Relaxed crystal structures

ScRuSb (R-3m), relaxed in r2SCAN:
{"group": "R-3m", "cell": {"a": 4.463, "c": 21.506}, "sites": [["Sc", "3a", 0, 0, 0], ["Sc", "3b", 0, 0, 0.5], ["Sb", "6c", 0, 0, 0.2477], ["Ru", "6c", 0, 0, 0.3741]]}

Sc2GeO (R-3m), relaxed in r2SCAN:
{"group": "R-3m", "cell": {"a": 3.249, "c": 19.85}, "sites": [["O", "3a", 0, 0, 0], ["Ge", "3b", 0, 0, 0.5], ["Sc", "6c", 0, 0, 0.2713]]}

ZnSc2O4 (R3m), relaxed in r2SCAN:
{"group": "R3m", "cell": {"a": 3.376, "c": 26.088}, "sites": [["Sc", "3a", 0, 0, 0], ["Sc", "3a", 0, 0, 0.2155], ["Zn", "3a", 0, 0, 0.7785], ["O", "3a", 0, 0, 0.2956], ["O", "3a", 0, 0, 0.7034], ["O", "3a", 0, 0, 0.1336], ["O", "3a", 0, 0, 0.8819]]}
